Relaxed structures: NbGaF6

In NbGaF6, every F atom was replaced by Cl or Br. Each began in the structure of NbGaF6, and the atoms and the lattice relaxed within its symmetry.

NbGaCl6 (R-3), relaxed in PBEsol (our DFT code):
{"group": "R-3", "cell": {"a": 6.405, "c": 17.675}, "sites": [["Cl", "18f", 0.0185, 0.6381, 0.09], ["Ga", "3a", 0, 0, 0], ["Nb", "3b", 0, 0, 0.5]]}

NbGaCl6 (R-3), relaxed in optB88-vdW (Quantum ESPRESSO):
{"group": "R-3", "cell": {"a": 6.432, "c": 17.852}, "sites": [["Cl", "18f", 0.0097, 0.6217, 0.0903], ["Ga", "3a", 0, 0, 0], ["Nb", "3b", 0, 0, 0.5]]}

NbGaBr6 (R-3), relaxed in PBEsol (our DFT code):
{"group": "R-3", "cell": {"a": 6.677, "c": 18.291}, "sites": [["Br", "18f", 0.0108, 0.6398, 0.0878], ["Ga", "3a", 0, 0, 0], ["Nb", "3b", 0, 0, 0.5]]}

NbGaBr6 (R-3), relaxed in optB88-vdW (Quantum ESPRESSO):
{"group": "R-3", "cell": {"a": 6.771, "c": 18.663}, "sites": [["Br", "18f", 0.0065, 0.3786, 0.0888], ["Ga", "3a", 0, 0, 0], ["Nb", "3b", 0, 0, 0.5]]}

NbGaBr6 (R-3), relaxed in TM (VASP):
{"group": "R-3", "cell": {"a": 6.662, "c": 18.425}, "sites": [["Br", "18f", 0.0074, 0.6369, 0.0881], ["Ga", "3a", 0, 0, 0], ["Nb", "3b", 0, 0, 0.5]]}
